Relaxed point defects in Pt4Zn5Mg3O16 (Cm)

Each is one defect in a periodic cell, named by the atoms that it adds and removes. Nearby atoms may have rearranged, and its site needn't be the most stable one. Unless it was free, the lattice is the bulk crystal's, which may come from another functional.

O in place of one Mg atom (Mg11O65Pt16Zn20, charge +1, atomic moments summing to 0.9 μB), loosely relaxed in r2SCAN:
112
Lattice="0 11.9642 0 -6.0952 5.9821 8.4818 6.1073 5.9821 8.5012" pbc="T T T"
O 0.015 1.643 2.037
O 0.015 10.323 2.038
O 0.007 4.353 2.092
O 0.007 7.611 2.095
Pt -1.528 8.953 2.125
Zn -0.221 11.966 3.224
Zn 0.013 5.982 3.404
O -1.65 3.011 4.117
O 1.653 2.996 4.141
O -1.65 8.951 4.117
O 1.654 8.97 4.141
Zn -3.096 4.494 4.324
Zn -3.097 7.47 4.325
Mg -3.048 10.479 4.29
O -1.71 11.964 4.277
O 1.491 11.964 4.304
Mg -3.048 13.449 4.29
O -1.633 5.98 4.389
O 1.674 5.983 4.352
Zn 3.099 10.376 4.416
Zn 3.097 13.552 4.415
Zn -0.006 8.905 5.205
Zn -0.007 15.024 5.206
O 1.242 11.965 5.625
O 3.058 4.618 6.341
O 3.058 7.347 6.341
O -3.095 10.601 6.33
Mg -1.516 11.964 6.26
O -3.095 13.325 6.33
O -3.014 4.629 6.395
O 0.025 4.638 6.431
Pt -1.523 5.982 6.406
Pt 1.572 5.982 6.382
O -3.014 7.334 6.395
O 0.025 7.326 6.43
O 3.253 10.525 6.406
Pt -4.564 11.963 6.379
Pt 4.548 11.965 6.439
O 3.256 13.406 6.404
O -0.202 10.408 6.457
O -0.204 13.522 6.457
Zn -3.029 8.992 7.388
Zn -3.029 14.934 7.387
Zn 3.068 8.919 7.452
Zn 3.068 15.011 7.454
O -4.72 5.982 8.383
O -1.386 5.982 8.442
O 1.44 5.981 8.426
O 4.769 5.982 8.389
Pt 0.007 10.451 8.408
O -4.668 11.963 8.426
O -1.35 11.964 8.371
Pt 0.007 13.478 8.409
Mg 0.018 7.431 8.483
Mg -6.079 10.514 8.486
O 1.325 11.965 8.453
O 4.703 11.964 8.462
Mg -6.078 13.414 8.487
Mg 0.018 16.496 8.482
O -4.698 8.968 8.571
O -1.381 8.965 8.568
O 1.393 8.977 8.561
O 4.745 8.958 8.583
O -4.698 14.959 8.571
O -1.381 14.963 8.566
O 1.392 14.952 8.561
O 4.745 14.97 8.584
Zn -3.033 11.964 9.427
Zn 3.026 11.965 9.404
Zn -3.018 17.945 9.426
Zn 3.065 17.945 9.436
O 0.021 10.305 10.509
O 0.021 13.622 10.507
O 0.002 7.605 10.58
Pt 1.544 8.944 10.611
Pt -4.548 8.992 10.62
Pt -1.519 8.954 10.612
Pt 4.576 8.995 10.626
O -3.035 10.316 10.644
O 3.057 10.299 10.609
O -3.036 13.612 10.645
O 3.056 13.632 10.609
Pt -4.551 14.936 10.621
Pt -1.517 14.974 10.611
Pt 1.54 14.984 10.611
O 0.001 16.326 10.577
O -3.051 7.621 10.66
O 3.072 7.621 10.653
O -3.052 16.306 10.66
O 3.072 16.305 10.653
Zn 0.007 11.964 11.911
Zn -0.024 17.946 11.898
O 1.638 8.945 12.611
O -1.596 9.003 12.609
O -1.595 14.924 12.608
O 1.638 14.984 12.61
Mg -2.998 10.502 12.77
O -1.645 11.964 12.755
O 1.669 11.964 12.772
Mg -2.998 13.427 12.77
O -1.705 17.946 12.886
O 1.633 17.946 12.851
Zn 0.016 14.962 13.727
Zn 0.016 20.93 13.727
Mg -1.485 11.964 14.748
Mg 1.547 11.964 14.778
O 0.034 10.542 14.941
O 0.035 13.386 14.941
O -0.006 16.59 14.93
O -0.004 19.301 14.929
Pt 0.032 13.476 16.925
Pt 0.033 22.416 16.926

O in place of one Mg atom (Mg11O65Pt16Zn20, charge -1, atomic moments summing to 0.9 μB), loosely relaxed in r2SCAN:
112
Lattice="0 11.9642 0 -6.0952 5.9821 8.4818 6.1073 5.9821 8.5012" pbc="T T T"
Mg 0.006 4.547 0.009
Mg 0.007 7.416 0.011
O -0.045 1.775 2.053
O -0.016 4.414 2.104
O -0.015 7.551 2.107
O -0.045 10.191 2.054
Pt 1.539 3.075 2.153
Pt 1.539 8.891 2.155
O 1.57 11.965 2.622
Zn -0.223 11.964 3.258
Zn -0.001 5.982 3.463
O -1.653 3.035 4.134
O -1.652 8.928 4.134
O 1.761 11.962 4.089
O 1.63 3.059 4.156
O 1.632 8.905 4.158
Mg 3.089 4.525 4.334
Mg 3.091 7.439 4.335
Mg -3.033 10.464 4.302
O -1.708 11.964 4.277
Mg -3.033 13.464 4.302
Zn -3.11 4.512 4.37
O 1.661 5.983 4.419
Zn -3.109 7.453 4.372
Zn 3.014 13.522 4.448
O -1.629 5.981 4.469
Zn 3.017 10.407 4.451
Zn -0.018 8.923 5.256
Zn -0.02 15.007 5.255
O -3.066 10.606 6.342
Mg -1.438 11.964 6.251
O -3.065 13.321 6.341
O 3.045 4.625 6.389
Pt 1.547 5.982 6.446
O 3.046 7.338 6.39
O 3.214 10.542 6.411
Pt -4.547 11.963 6.383
Pt 4.563 11.965 6.441
O 3.213 13.386 6.409
O -3.031 4.623 6.451
O 0.004 4.636 6.502
Pt -1.542 5.981 6.49
O -3.03 7.34 6.453
O 0.004 7.327 6.501
O -0.144 10.427 6.457
O -0.147 13.504 6.458
Zn -3.013 9.008 7.428
Zn -3.013 14.92 7.426
Zn 3.053 8.951 7.453
Zn 3.054 14.977 7.453
O -4.756 5.982 8.402
O 4.758 5.981 8.44
Pt 0.026 10.469 8.414
O -4.659 11.963 8.425
O -1.34 11.965 8.358
O 1.351 11.965 8.38
Pt 0.025 13.46 8.415
O 1.411 5.981 8.49
Mg -0.019 7.436 8.549
O 4.694 11.964 8.471
Mg -0.019 16.493 8.548
O -1.446 17.946 8.541
O -4.711 8.996 8.584
O -1.373 9.008 8.608
O 1.393 8.979 8.587
O 4.729 8.997 8.591
O -4.71 14.932 8.585
O -1.373 14.923 8.605
O 1.393 14.95 8.586
O 4.729 14.932 8.592
Zn -3.017 11.964 9.422
Zn 3.005 11.965 9.396
Zn 3.052 17.946 9.485
Zn -3.093 17.946 9.594
O 0.071 10.37 10.535
O 0.072 13.558 10.533
O -0.004 7.638 10.623
Pt -1.501 9.033 10.649
Pt 1.542 8.976 10.637
Pt 4.553 9.058 10.633
O 3.012 10.358 10.645
O 3.012 13.572 10.644
Pt -1.499 14.896 10.648
Pt 4.554 14.869 10.635
Pt 1.541 14.954 10.636
O -0.004 16.292 10.62
O 3.072 7.647 10.671
O -2.998 7.767 10.657
O -3.027 10.378 10.685
O -3.027 13.55 10.685
O -2.996 16.162 10.66
O 3.073 16.28 10.67
Zn 0.013 11.965 11.934
Zn 0 17.945 11.924
O 1.632 8.945 12.641
O 1.633 14.983 12.639
O -1.621 9.006 12.653
O -1.619 14.919 12.65
O -1.642 11.963 12.805
O 1.645 11.964 12.852
O -1.644 17.946 12.904
O 1.67 17.946 12.855
Zn 0.007 14.954 13.751
Zn 0.007 20.936 13.753
Mg -1.489 11.964 14.795
Mg 1.531 11.964 14.835
O 0.014 16.586 14.939
O 0.016 19.306 14.941
O 0.018 13.381 14.978
O 0.017 22.511 14.977
Pt 0.013 13.496 16.971
Pt 0.015 22.396 16.972

O in place of one Mg atom (Mg11O65Pt16Zn20, charge -3, atomic moments summing to 0.9 μB), loosely relaxed in r2SCAN:
112
Lattice="0 11.9642 0 -6.0952 5.9821 8.4818 6.1073 5.9821 8.5012" pbc="T T T"
O 0.035 1.78 2.048
O 0.035 10.185 2.048
Pt 1.533 3.087 2.136
O 0.001 4.426 2.093
O 0.002 7.538 2.096
Pt 1.533 8.879 2.136
O -1.601 11.963 2.412
Zn 0.002 5.982 3.458
Zn -0.061 11.966 3.49
O -1.632 3.054 4.144
O 1.632 3.079 4.138
O -1.632 8.911 4.144
O 1.634 8.885 4.138
Mg 3.087 4.515 4.315
Mg 3.088 7.448 4.315
Zn 2.973 10.467 4.344
O 1.633 11.964 4.263
Zn 2.972 13.461 4.345
Zn -3.114 4.502 4.393
O 1.659 5.982 4.422
Zn -3.114 7.464 4.396
Mg -2.937 10.508 4.36
Mg -2.939 13.423 4.361
O -1.631 5.982 4.469
O -1.617 11.965 4.607
Zn -0.005 8.944 5.253
Zn -0.005 14.984 5.253
O -3.241 10.486 6.325
Mg 1.443 11.963 6.26
O -3.242 13.444 6.324
O 3.056 4.609 6.372
O 3.057 7.355 6.371
O 3.083 10.619 6.397
Pt -4.556 11.964 6.379
Pt 4.572 11.964 6.414
O 3.084 13.308 6.398
O -3.018 4.645 6.469
O 0.031 4.635 6.508
Pt -1.512 5.982 6.488
Pt 1.577 5.982 6.452
O -3.018 7.319 6.47
O 0.031 7.328 6.507
O 0.22 10.399 6.473
O 0.223 13.53 6.475
Zn -3.052 9.003 7.441
Zn 3.018 8.98 7.42
Zn -3.051 14.926 7.44
Zn 3.018 14.948 7.42
O 4.768 5.982 8.309
O -4.751 5.982 8.427
Pt -0.006 10.46 8.423
O -4.675 11.963 8.426
O -1.331 11.964 8.367
O 1.355 11.964 8.373
Pt -0.007 13.468 8.425
Pt 6.092 7.506 8.48
O 4.687 11.963 8.454
O -1.372 17.946 8.529
O 1.495 17.946 8.512
Mg 0.05 7.438 8.556
O -4.731 8.993 8.587
O -1.38 8.978 8.585
O 1.395 8.996 8.612
O 4.711 8.992 8.586
O -4.73 14.935 8.587
O 1.395 14.932 8.612
O 4.711 14.937 8.587
O -1.379 14.951 8.584
Mg 0.05 16.49 8.555
Zn -2.99 11.963 9.359
Zn 3.031 11.964 9.428
Zn -3.051 17.946 9.485
Zn 3.14 17.946 9.581
O -0.077 10.389 10.542
O -0.077 13.539 10.543
O 0.001 7.639 10.626
O -3.07 7.667 10.628
Pt -1.534 8.987 10.632
Pt 4.564 9.053 10.641
Pt -1.532 14.94 10.632
Pt 4.563 14.873 10.642
O -3.068 16.261 10.627
O 0.001 16.29 10.624
O 2.996 7.778 10.701
Pt 1.503 9.034 10.664
O -3.002 10.38 10.661
O 3.029 10.376 10.665
O -3.003 13.548 10.661
O 3.028 13.552 10.666
Pt 1.503 14.895 10.664
O 2.997 16.15 10.699
Zn -0.026 11.964 11.926
Zn 0.032 17.946 11.931
O -1.642 8.975 12.637
O -1.641 14.951 12.637
O 1.636 8.969 12.656
O 1.637 14.963 12.656
O -1.667 11.963 12.814
O 1.627 11.965 12.834
O 1.697 17.947 12.847
O -1.639 17.945 12.874
Zn 0.011 14.968 13.74
Zn 0.01 20.923 13.74
Mg -1.486 11.964 14.769
Mg 1.524 11.964 14.828
O -0.004 16.563 14.936
O -0.004 19.327 14.936
O 0.025 10.544 14.959
O 0.026 13.383 14.96
Mg 0.014 16.508 16.976
Mg 0.014 19.383 16.977
Pt -0.001 22.404 16.961

O in place of one Zn atom (Mg12O65Pt16Zn19, charge -2), loosely relaxed in r2SCAN:
112
Lattice="0 11.9642 0 -6.0952 5.9821 8.4818 6.1073 5.9821 8.5012" pbc="T T T"
O 0.011 1.672 2.03
O 0.002 10.279 2.04
O -0.032 4.383 2.063
O -0.065 7.559 2.057
Pt 1.519 8.891 2.151
Zn 0.003 5.977 3.379
Zn -0.018 11.962 3.392
O -1.64 2.994 4.12
O 1.616 3.057 4.13
O -1.656 8.966 4.112
O 1.605 8.871 4.151
Mg 3.068 4.493 4.311
O -1.666 5.967 4.291
Mg 3.066 7.441 4.32
Mg -3.023 10.488 4.281
Zn 2.981 10.49 4.3
O -1.673 11.968 4.265
O 1.608 11.96 4.303
Mg -3.019 13.449 4.289
Zn 2.987 13.416 4.256
O 1.646 5.967 4.382
Zn -0.028 8.984 5.206
Zn -0.014 14.986 5.229
O -3.009 4.647 6.331
Pt -1.533 6.03 6.33
O -3.027 7.378 6.318
O -3.053 10.606 6.339
Mg -1.508 11.985 6.258
Mg 1.527 11.977 6.275
O 3.023 4.614 6.363
Pt 1.534 5.978 6.411
O 3.037 7.332 6.365
O 0.024 7.375 6.416
O 0.006 10.557 6.436
O 3.083 10.616 6.374
Pt -4.538 11.979 6.374
Pt 4.577 11.969 6.404
O 3.082 13.323 6.372
O -3.06 13.368 6.351
O 0.008 13.396 6.44
O -0.02 4.636 6.458
Zn -3.033 8.962 7.413
Zn 3.105 8.974 7.383
Zn 3.044 14.955 7.412
Zn -3.031 15.041 7.454
O -4.812 5.982 8.348
O -1.359 6.255 8.272
O 4.737 5.98 8.38
Pt 0.032 10.469 8.436
O -4.66 11.967 8.416
O -1.336 11.958 8.373
O 1.41 11.962 8.362
O 4.712 11.96 8.438
Pt 0.02 13.472 8.443
O 1.402 5.982 8.46
Mg 0.091 7.525 8.479
O -4.707 8.971 8.548
Mg -6.083 10.515 8.471
O -1.364 9.022 8.571
O 1.44 9.016 8.558
O 4.716 9.006 8.574
O -1.38 14.877 8.598
O 4.702 14.927 8.57
O -4.715 14.95 8.568
O 1.36 14.982 8.562
Mg -0.137 16.536 8.557
O -2.07 17.281 9.111
Zn -3.029 11.961 9.429
Zn 3.078 11.958 9.435
Zn 3.056 17.939 9.442
O 0.058 10.34 10.512
O 0.049 13.587 10.517
O 0.001 7.627 10.573
Pt -4.554 9.021 10.605
Pt -1.528 8.986 10.627
Pt 1.546 8.955 10.613
Pt 4.582 8.998 10.616
O 3.052 10.308 10.62
O 3.038 13.615 10.597
Pt 4.564 14.924 10.608
Pt 1.529 14.984 10.61
O -0.014 16.287 10.619
O 3.067 7.617 10.655
O -3.046 7.735 10.662
O -3.036 10.356 10.663
O -3.051 13.539 10.689
Pt -1.545 14.916 10.664
O 3.06 16.314 10.652
O -3.084 16.136 10.765
Zn -0.025 11.966 11.923
Zn -0.009 17.941 11.875
O 1.631 8.922 12.61
O -1.632 8.982 12.629
O 1.637 15.005 12.612
O -1.634 14.914 12.665
Zn 2.99 10.48 12.811
O -1.679 11.948 12.773
O 1.621 11.96 12.79
Zn 2.984 13.435 12.781
O 1.665 17.956 12.843
O -1.632 17.945 12.88
Zn 0.01 14.963 13.719
Zn -0.001 20.931 13.716
Mg -1.5 11.955 14.758
Mg 1.544 11.972 14.81
O 0.004 10.54 14.931
O -0.001 13.384 14.927
O 0.029 16.593 14.919
O 0.021 19.311 14.921
Pt 0.013 13.469 16.921
Pt 0.015 22.416 16.929
Mg 0.014 19.397 16.973

O in place of one Zn atom (Mg12O65Pt16Zn19, charge -1, atomic moments summing to 0.9 μB), loosely relaxed in r2SCAN:
112
Lattice="0 11.9642 0 -6.0952 5.9821 8.4818 6.1073 5.9821 8.5012" pbc="T T T"
O 0 1.682 2.027
O 0 10.273 2.037
Pt 1.529 3.052 2.127
O -0.042 4.394 2.072
O -0.058 7.56 2.071
Pt 1.518 8.891 2.148
Zn 0.003 5.98 3.392
Zn -0.019 11.963 3.387
O -1.653 3.006 4.121
O 1.619 3.057 4.127
O 1.608 8.872 4.147
O -1.659 8.957 4.125
Zn 2.987 13.412 4.25
Mg 3.079 4.496 4.3
Mg 3.082 7.445 4.305
Mg -3.022 10.49 4.278
Zn 2.982 10.483 4.296
O -1.674 11.968 4.254
O 1.612 11.954 4.288
Mg -3.023 13.445 4.278
O -1.642 5.977 4.38
O 1.658 5.972 4.371
Zn -0.024 8.968 5.212
Zn -0.017 14.967 5.199
Mg -1.511 11.972 6.246
O 3.042 4.616 6.35
O -3.059 10.596 6.334
Mg 1.518 11.971 6.262
O -3.062 13.344 6.337
O -3.007 4.624 6.373
O 0.016 4.618 6.441
Pt -1.525 5.985 6.379
Pt 1.561 5.981 6.391
O -3.009 7.34 6.377
O 0.018 7.347 6.444
O 3.046 7.341 6.353
O -0.002 10.549 6.432
O 3.074 10.613 6.37
Pt -4.544 11.967 6.369
Pt 4.568 11.963 6.399
O 3.077 13.312 6.36
O -0.001 13.393 6.431
Zn -3.054 8.974 7.412
Zn 3.102 8.976 7.385
Zn 3.098 14.943 7.377
Zn -3.061 14.966 7.426
O -4.829 5.984 8.35
O 1.432 5.989 8.443
O 4.737 5.978 8.376
O -1.309 6.06 8.376
Pt 0.013 10.469 8.427
O -4.669 11.964 8.414
O -1.352 11.973 8.365
O 1.367 11.976 8.361
O 4.688 11.964 8.437
Pt 0.01 13.481 8.426
Mg 0.109 7.516 8.488
Mg 6.101 13.408 8.495
Mg 0.105 16.439 8.479
O -4.721 8.976 8.55
O -1.367 8.99 8.567
O 1.43 9.026 8.56
O 4.708 9.01 8.578
O -4.719 14.947 8.568
O 1.424 14.924 8.558
O 4.705 14.92 8.581
O -1.371 14.965 8.578
O -2.345 17.71 9.207
Zn -3.041 11.962 9.429
Zn 3.054 11.967 9.433
Zn 3.079 17.947 9.455
O 0.049 10.344 10.509
O 0.049 13.597 10.503
O -0.001 7.625 10.57
Pt -1.527 8.987 10.628
Pt 1.541 8.961 10.617
Pt 4.571 9.008 10.62
O 3.042 10.322 10.627
O 3.033 13.612 10.629
Pt -1.531 14.934 10.644
Pt 4.564 14.919 10.623
Pt 1.539 14.978 10.615
O -0.01 16.31 10.566
O 3.062 7.625 10.652
O -3.058 7.744 10.654
O -3.036 10.356 10.655
O -3.037 13.557 10.672
O -3.078 16.149 10.736
O 3.063 16.31 10.655
Zn -0.008 11.963 11.925
Zn -0.001 17.947 11.879
O 1.629 8.924 12.612
O -1.634 8.979 12.624
O -1.627 14.92 12.639
O 1.628 15.011 12.61
Zn 2.988 10.477 12.828
O -1.666 11.952 12.763
O 1.641 11.966 12.803
Zn 2.984 13.45 12.825
O 1.666 17.95 12.841
O -1.63 17.937 12.871
Zn 0.003 14.967 13.721
Zn -0.006 20.921 13.715
Mg -1.491 11.958 14.75
Mg 1.536 11.961 14.819
O 0.005 10.533 14.93
O 0.005 13.386 14.924
O 0.021 16.59 14.922
O 0.017 19.302 14.92
Pt 0 13.477 16.916
Pt 0.003 22.411 16.924
Mg 0.009 16.502 16.976

O in place of one Pt atom (Mg12O65Pt15Zn20, charge -2, atomic moments summing to 1.8 μB), loosely relaxed in r2SCAN:
112
Lattice="0 11.9642 0 -6.0952 5.9821 8.4818 6.1073 5.9821 8.5012" pbc="T T T"
O -0.17 1.57 1.977
O -0.273 4.53 2.049
O 0.01 10.301 2.017
O 0.001 7.609 2.074
O 1.366 3.147 2.931
Zn -0.03 12.076 3.34
Zn -0.016 5.914 3.383
O -1.688 3.008 4.113
O 1.632 8.914 4.117
O -1.637 8.961 4.105
O 1.537 3.054 4.237
O 1.67 5.96 4.329
Zn -3.099 7.474 4.33
Mg -3.008 10.487 4.274
Zn 2.991 10.462 4.321
O -1.66 11.962 4.269
O 1.621 11.964 4.262
Mg -3.032 13.429 4.25
O -1.647 5.996 4.404
Zn -0.012 8.95 5.209
Zn -0.22 14.964 5.334
Mg -1.505 11.94 6.245
O 3.054 4.61 6.279
O 3.036 7.35 6.327
O -3.051 10.593 6.325
Mg 1.535 11.964 6.253
O -3.043 13.336 6.312
O 3.082 13.322 6.326
O -3.021 4.627 6.384
O 0.015 4.615 6.437
Pt -1.529 5.982 6.408
Pt 1.567 5.972 6.36
O -3.002 7.336 6.392
O 0.022 7.332 6.429
O 0.025 10.534 6.417
O 3.084 10.607 6.39
Pt -4.533 11.964 6.365
Pt 4.583 11.959 6.401
O 0.01 13.37 6.431
Zn 3.083 14.963 7.346
Zn -3.142 8.983 7.449
Zn 3.072 8.96 7.408
Zn -3.048 14.94 7.389
O -1.324 11.968 8.34
O -4.735 5.986 8.386
O -1.39 5.958 8.438
O 1.448 5.972 8.403
O 4.742 5.951 8.373
Pt 0.019 10.449 8.417
O -4.64 11.992 8.405
O 1.382 11.966 8.361
O 4.712 11.98 8.423
Pt 0.023 13.474 8.422
Mg 0.004 7.417 8.488
O -4.751 8.969 8.467
O -1.374 8.983 8.548
Mg -6.078 13.404 8.467
O -1.366 14.943 8.544
O 1.412 14.949 8.547
O -4.698 14.954 8.549
Mg 0.024 16.498 8.485
O 1.392 8.963 8.552
O 4.715 8.977 8.57
Mg -6.013 10.485 8.558
O 4.726 14.955 8.552
Zn -3.027 11.869 9.435
Zn 3.094 11.938 9.442
Zn 3.083 17.955 9.437
Zn -3.035 18.026 9.457
O 0.031 10.336 10.495
O 0.024 13.613 10.5
O 0.02 7.557 10.556
O 3.036 7.585 10.647
Pt -1.529 8.944 10.596
Pt 1.523 8.934 10.601
Pt 4.556 9 10.609
O 3.004 10.327 10.62
O -3.029 13.605 10.628
O 3.055 13.621 10.612
Pt -4.559 14.922 10.598
Pt 4.586 14.932 10.609
Pt -1.515 14.969 10.602
Pt 1.544 14.977 10.604
O -3.044 16.273 10.6
O 0.015 16.317 10.559
O 3.068 16.296 10.644
O -2.833 10.422 10.665
O -2.883 19.49 10.68
Zn 0 11.944 11.884
Zn 0.024 17.959 11.866
O 1.615 8.924 12.604
O -1.663 8.952 12.605
O -1.626 14.96 12.602
O 1.64 15.004 12.603
Mg -2.929 10.543 12.676
Zn -3.025 19.324 12.67
Zn 2.985 10.501 12.793
O -1.62 12.017 12.789
O 1.643 11.979 12.78
Mg -3.006 13.441 12.757
O 1.674 17.932 12.839
O -1.599 17.874 12.871
Zn 0.01 14.967 13.735
Zn -0.024 20.922 13.69
Mg -1.478 11.99 14.766
Mg 1.53 11.987 14.784
O 0.023 10.543 14.922
O 0.039 13.398 14.929
O 0.024 16.602 14.938
O 0.022 19.306 14.909
Pt 0.022 13.499 16.947
Pt 0.02 22.412 16.92

O in place of one Pt atom (Mg12O65Pt15Zn20, charge -4), loosely relaxed in r2SCAN:
112
Lattice="0 11.9642 0 -6.0952 5.9821 8.4818 6.1073 5.9821 8.5012" pbc="T T T"
O -0.084 1.615 2.007
O -0.591 4.65 2.027
O 0.013 10.287 2.023
O 0.013 7.604 2.072
O 0.894 4.68 2.223
Zn -0.056 12.083 3.297
Zn 0.098 6.094 3.489
O -1.664 2.968 4.126
O -1.641 8.93 4.104
O 1.641 8.912 4.125
Mg -3.024 13.393 4.247
Zn 2.841 13.466 4.179
Zn -3.091 7.439 4.303
Mg -3.008 10.454 4.254
Zn 2.992 10.501 4.298
O -1.668 11.925 4.26
O 1.559 11.9 4.26
O -1.602 5.981 4.401
O 1.732 6.059 4.467
O 1.81 15.012 4.859
Zn -0.018 8.948 5.204
Zn -0.03 14.973 5.163
Mg -1.514 11.927 6.242
Mg 1.494 11.921 6.246
O -3.047 10.575 6.298
Pt -4.53 11.949 6.336
O -3.047 13.322 6.288
O -3.009 4.612 6.373
Pt -1.524 5.98 6.413
Pt 1.585 6.033 6.449
O -3.011 7.331 6.36
O 3.071 7.397 6.391
O -0.003 10.502 6.437
O 3.08 10.577 6.384
Pt 4.581 11.923 6.395
O 3.058 13.176 6.388
O -0.036 13.339 6.443
O 0.024 4.655 6.459
O 3.125 4.775 6.488
O -0.007 7.357 6.454
Zn 2.607 14.954 6.803
Zn -3.11 8.965 7.427
Zn -3.044 14.917 7.369
Zn 3.093 8.987 7.46
O -4.632 12.026 8.348
O -4.698 5.994 8.39
O 4.79 5.965 8.43
O -4.723 8.979 8.417
Pt -0.007 10.414 8.436
O -1.367 11.917 8.353
O 1.348 11.932 8.37
O 4.727 11.942 8.409
Pt -0.022 13.433 8.422
O -1.41 17.912 8.444
Mg -0.02 7.404 8.519
Pt -6.04 7.518 8.462
O 1.351 14.916 8.506
Mg -0.001 16.48 8.488
O 1.409 17.934 8.485
O 1.383 8.935 8.568
O -1.393 8.951 8.571
O 4.746 8.972 8.581
Mg -5.945 10.498 8.593
O -4.681 14.94 8.55
O -1.395 14.916 8.554
O 4.773 14.961 8.567
Zn 3.086 11.92 9.397
Zn 3.088 17.888 9.41
Zn -3.112 11.778 9.486
Zn -3.033 18.062 9.492
O 0.049 10.303 10.512
O 0.017 13.592 10.514
O 0.005 7.513 10.572
Pt -1.531 8.925 10.64
Pt 1.518 8.88 10.616
Pt 4.539 8.947 10.612
O 2.976 10.278 10.603
O 3.062 13.591 10.583
Pt -4.546 14.912 10.604
Pt -1.52 14.949 10.611
Pt 1.548 14.949 10.571
Pt 4.591 14.913 10.589
O -3.038 16.266 10.604
O 0.013 16.289 10.557
O 3.071 16.266 10.626
O -2.932 7.546 10.708
O 3.033 7.515 10.654
O -2.759 10.445 10.745
O -3.031 13.589 10.656
Zn -0.023 11.885 11.908
Zn -0.021 17.947 11.89
O 1.64 8.887 12.616
O -1.606 8.973 12.637
O -1.604 14.976 12.611
O 1.649 14.968 12.571
Mg -3.04 10.491 12.722
Zn 3.02 10.467 12.793
O 1.655 11.937 12.769
O -1.617 12.004 12.843
Mg -2.957 13.46 12.81
O 1.666 17.893 12.805
O -1.659 17.924 12.867
Zn 0.04 14.955 13.741
Zn -0.004 20.922 13.715
Mg -1.441 12.007 14.805
Mg 1.549 11.973 14.785
O 0.061 10.54 14.938
O 0.066 13.391 14.935
O 0.051 16.577 14.924
O 0.025 19.281 14.894
Mg 0.008 19.392 16.943
Pt 0.046 22.409 16.931

O in place of one Pt atom (Mg12O65Pt15Zn20, charge -1, atomic moments summing to 0.9 μB), loosely relaxed in r2SCAN:
112
Lattice="0 11.9642 0 -6.0952 5.9821 8.4818 6.1073 5.9821 8.5012" pbc="T T T"
O -0.171 1.571 1.971
O 0.009 10.3 2.02
O -0.258 4.516 2.065
O -0.003 7.614 2.076
O 1.381 3.168 2.883
Zn -0.031 12.056 3.344
Zn -0.022 5.946 3.383
O -1.698 3.01 4.109
O 1.628 8.916 4.118
O -1.641 8.955 4.108
O 1.507 3.033 4.177
O 1.669 5.952 4.326
Zn -3.101 7.478 4.328
Mg -3.013 10.486 4.273
Zn 2.984 10.459 4.324
O -1.663 11.964 4.268
O 1.623 11.975 4.258
Mg -3.041 13.427 4.254
O -1.653 5.993 4.404
Zn -0.01 8.952 5.214
Zn -0.234 14.968 5.34
Mg -1.507 11.944 6.247
O 3.052 4.605 6.276
O 3.038 7.345 6.328
O -3.057 10.587 6.331
Mg 1.534 11.965 6.257
O -3.049 13.335 6.313
O 3.088 13.321 6.328
O -3.018 4.626 6.386
O 0.013 4.617 6.432
Pt -1.53 5.983 6.404
Pt 1.569 5.97 6.356
O -3.005 7.335 6.395
O 0.023 7.33 6.426
O 0.022 10.537 6.418
O 3.082 10.606 6.392
Pt -4.534 11.961 6.37
Pt 4.582 11.955 6.407
O 0.011 13.376 6.429
Zn -3.094 8.98 7.436
Zn 3.067 8.958 7.404
Zn -3.049 14.938 7.394
Zn 3.082 14.961 7.353
O -1.326 11.969 8.342
O -4.727 5.99 8.391
O -1.38 5.962 8.431
O 1.452 5.971 8.4
O 4.759 5.978 8.384
Pt 0.019 10.45 8.415
O -4.643 11.985 8.41
O 1.378 11.965 8.363
O 4.711 11.978 8.43
Pt 0.023 13.475 8.421
Mg 0.015 7.418 8.484
Pt -6.07 7.523 8.456
O -4.742 8.951 8.462
O -1.371 8.98 8.548
Mg -6.079 13.409 8.468
O -1.367 14.943 8.547
O 1.413 14.949 8.549
Mg 0.029 16.496 8.485
O 1.393 8.966 8.554
O 4.726 8.98 8.571
Mg -6.023 10.502 8.561
O -4.704 14.958 8.55
O 4.728 14.966 8.556
Zn -3.021 11.885 9.434
Zn 3.087 11.942 9.441
Zn -3.018 17.995 9.445
Zn 3.079 17.955 9.437
O 0.023 10.328 10.498
O 0.024 13.618 10.501
O 0.015 7.566 10.56
O 3.041 7.594 10.645
Pt -1.534 8.939 10.591
Pt 1.526 8.934 10.604
Pt 4.556 9.005 10.608
O 3.009 10.323 10.621
O -3.029 13.6 10.63
O 3.053 13.619 10.613
Pt -4.554 14.922 10.597
Pt 4.575 14.934 10.611
Pt -1.523 14.969 10.603
Pt 1.549 14.98 10.605
O -3.046 16.277 10.604
O 0.012 16.315 10.561
O 3.067 16.304 10.646
O -2.864 7.516 10.664
O -2.836 10.406 10.652
Zn 0.007 11.953 11.88
Zn 0.021 17.951 11.865
O -1.677 8.948 12.6
O 1.61 8.931 12.605
O -1.628 14.963 12.605
O 1.636 14.996 12.606
Mg -2.923 10.551 12.679
Zn -3.022 19.322 12.676
Zn 2.978 10.494 12.801
O -1.613 12.016 12.784
O 1.648 11.978 12.783
Mg -3.008 13.443 12.758
O 1.669 17.932 12.844
O -1.6 17.876 12.877
Zn 0.003 14.971 13.731
Zn -0.028 20.92 13.696
Mg -1.483 11.982 14.764
Mg 1.533 11.977 14.786
O 0.022 10.545 14.923
O 0.028 16.594 14.946
O 0.023 19.301 14.911
O 0.034 13.4 14.952
Pt 0.022 22.42 16.921
